Relaxed crystal structures

Ta2Mo4C3N3 (Pmm2), relaxed in r2SCAN:
{"group": "Pmm2", "cell": {"a": 2.836, "b": 2.915, "c": 15.136}, "sites": [["Ta", "1a", 0, 0, 0], ["Ta", "1b", 0, 0.5, 0.1703], ["Mo", "1a", 0, 0, 0.3366], ["Mo", "1b", 0, 0.5, 0.5005], ["Mo", "1a", 0, 0, 0.6674], ["Mo", "1b", 0, 0.5, 0.8325], ["N", "1d", 0.5, 0.5, 0.9461], ["N", "1c", 0.5, 0, 0.1131], ["N", "1d", 0.5, 0.5, 0.2807], ["C", "1c", 0.5, 0, 0.4457], ["C", "1d", 0.5, 0.5, 0.6113], ["C", "1c", 0.5, 0, 0.778]]}

Ta2Mo4C3N3 (P-62m), relaxed in r2SCAN:
{"group": "P-62m", "cell": {"a": 5.057, "c": 5.667}, "sites": [["Ta", "2e", 0, 0, 0.249], ["Mo", "4h", "1/3", "2/3", 0.2485], ["C", "3f", 0.337, 0, 0], ["N", "3g", 0.3328, 0, 0.5]]}

Ta2Mo4C3N3 (Imm2), relaxed in r2SCAN:
{"group": "Imm2", "cell": {"a": 5.664, "b": 2.914, "c": 15.176}, "sites": [["Ta", "4c", 0.2507, 0, 0], ["Mo", "4c", 0.249, 0, 0.6679], ["Mo", "4c", 0.2499, 0, 0.3315], ["N", "2b", 0, 0.5, 0.9451], ["N", "2a", 0, 0, 0.444], ["N", "2a", 0, 0, 0.1101], ["C", "2b", 0, 0.5, 0.6125], ["C", "2b", 0, 0.5, 0.2778], ["C", "2a", 0, 0, 0.7777]]}

Ta2W2Mo2C3N3 (Imm2), relaxed in r2SCAN:
{"group": "Imm2", "cell": {"a": 5.674, "b": 2.914, "c": 15.186}, "sites": [["Ta", "4c", 0.2508, 0, 0], ["W", "4c", 0.2481, 0, 0.6688], ["Mo", "4c", 0.2499, 0, 0.3321], ["N", "2b", 0, 0.5, 0.9458], ["N", "2a", 0, 0, 0.4446], ["N", "2a", 0, 0, 0.1118], ["C", "2b", 0, 0.5, 0.6135], ["C", "2b", 0, 0.5, 0.2776], ["C", "2a", 0, 0, 0.7779]]}

Ta3Mo5C4N4 (Pmm2), relaxed in r2SCAN:
{"group": "Pmm2", "cell": {"a": 5.668, "b": 5.847, "c": 5.06}, "sites": [["Mo", "1a", 0, 0, 0], ["Ta", "1b", 0, 0.5, -0.0024], ["Ta", "1c", 0.5, 0, -0.0026], ["Ta", "1d", 0.5, 0.5, 0.0004], ["Mo", "2g", 0, 0.2486, 0.4994], ["Mo", "2h", 0.5, 0.2499, 0.4957], ["C", "2e", 0.246, 0, 0.332], ["C", "2f", 0.2493, 0.5, 0.3337], ["N", "4i", 0.2481, 0.2498, 0.8338]]}

Ta2Mo4C3N3 (Amm2), relaxed in r2SCAN:
{"group": "Amm2", "cell": {"a": 5.663, "b": 2.914, "c": 15.178}, "sites": [["Ta", "4c", 0.2507, 0, 0], ["Mo", "4c", 0.251, 0, 0.6679], ["Mo", "4c", 0.2499, 0, 0.3315], ["N", "2a", 0, 0, 0.4451], ["N", "2b", 0.5, 0, 0.4441], ["N", "2a", 0, 0, 0.1101], ["C", "2b", 0.5, 0, 0.1125], ["C", "2a", 0, 0, 0.7779], ["C", "2b", 0.5, 0, 0.7776]]}

Ta2Mo4C3N3 (Cm), relaxed in r2SCAN:
{"group": "Cm", "cell": {"a": 15.266, "b": 2.937, "c": 5.503, "beta": 89.88}, "sites": [["Ta", "2a", 0.5556, 0, 0.25], ["Ta", "2a", 0.4431, 0, 0.7494], ["Mo", "2a", 0.2224, 0, 0.2524], ["Mo", "2a", 0.886, 0, 0.2474], ["Mo", "2a", 0.7771, 0, 0.7476], ["Mo", "2a", 0.113, 0, 0.7453], ["N", "2a", 0.0001, 0, -0.0015], ["N", "2a", 0, 0, 0.4985], ["N", "2a", 0.6649, 0, -0.0028], ["C", "2a", 0.6665, 0, 0.5015], ["C", "2a", 0.3309, 0, 0.0016], ["C", "2a", 0.3313, 0, 0.4957]]}

Ta2Mo4C3N3 (Cm), relaxed in r2SCAN:
{"group": "Cm", "cell": {"a": 5.83, "b": 5.663, "c": 7.726, "beta": 100.84}, "sites": [["Ta", "4b", 0, 0.2508, 0], ["Mo", "4b", 0.334, 0.25, 0.3358], ["Mo", "4b", 0.1657, 0.2502, 0.6628], ["N", "2a", 0.2235, 0, 0.8892], ["N", "2a", 0.7211, 0, 0.8888], ["N", "2a", 0.0556, 0, 0.2222], ["C", "2a", 0.5559, 0, 0.2231], ["C", "2a", 0.3876, 0, 0.5554], ["C", "2a", 0.8903, 0, 0.5555]]}
